Relaxed crystal structures

Ba2PtAl (R3m), relaxed in optB86b-vdW:
{"group": "R3m", "cell": {"a": 4.429, "c": 25.85}, "sites": [["Ba", "3a", 0, 0, 0], ["Ba", "3a", 0, 0, 0.1728], ["Pt", "3a", 0, 0, 0.4198], ["Al", "3a", 0, 0, 0.7531]]}

Sr2PdGa (R3m), relaxed in optB86b-vdW:
{"group": "R3m", "cell": {"a": 4.434, "c": 23.199}, "sites": [["Sr", "3a", 0, 0, 0], ["Sr", "3a", 0, 0, 0.1735], ["Pd", "3a", 0, 0, 0.4198], ["Ga", "3a", 0, 0, 0.7535]]}

Sr2PtAl (R3m), relaxed in optB86b-vdW:
{"group": "R3m", "cell": {"a": 4.35, "c": 24.132}, "sites": [["Sr", "3a", 0, 0, 0], ["Sr", "3a", 0, 0, 0.1765], ["Pt", "3a", 0, 0, 0.4214], ["Al", "3a", 0, 0, 0.755]]}

Ba2PtGa (R3m), relaxed in optB86b-vdW:
{"group": "R3m", "cell": {"a": 4.508, "c": 24.984}, "sites": [["Ba", "3a", 0, 0, 0], ["Ba", "3a", 0, 0, 0.1674], ["Pt", "3a", 0, 0, 0.417], ["Ga", "3a", 0, 0, 0.7503]]}

Ba2PdAl (R3m), relaxed in optB86b-vdW:
{"group": "R3m", "cell": {"a": 4.479, "c": 25.672}, "sites": [["Ba", "3a", 0, 0, 0], ["Ba", "3a", 0, 0, 0.1737], ["Pd", "3a", 0, 0, 0.4202], ["Al", "3a", 0, 0, 0.7535]]}

Sr2PdAl (R3m), relaxed in optB86b-vdW:
{"group": "R3m", "cell": {"a": 4.381, "c": 24.043}, "sites": [["Sr", "3a", 0, 0, 0], ["Sr", "3a", 0, 0, 0.1782], ["Pd", "3a", 0, 0, 0.4222], ["Al", "3a", 0, 0, 0.7558]]}

Sr2PtGa (R3m), relaxed in optB86b-vdW:
{"group": "R3m", "cell": {"a": 4.415, "c": 23.313}, "sites": [["Sr", "3a", 0, 0, 0], ["Sr", "3a", 0, 0, 0.1715], ["Pt", "3a", 0, 0, 0.4189], ["Ga", "3a", 0, 0, 0.7525]]}

Ba2PdGa (R3m), relaxed in optB86b-vdW:
{"group": "R3m", "cell": {"a": 4.524, "c": 24.914}, "sites": [["Ba", "3a", 0, 0, 0], ["Ba", "3a", 0, 0, 0.1698], ["Pd", "3a", 0, 0, 0.418], ["Ga", "3a", 0, 0, 0.7516]]}
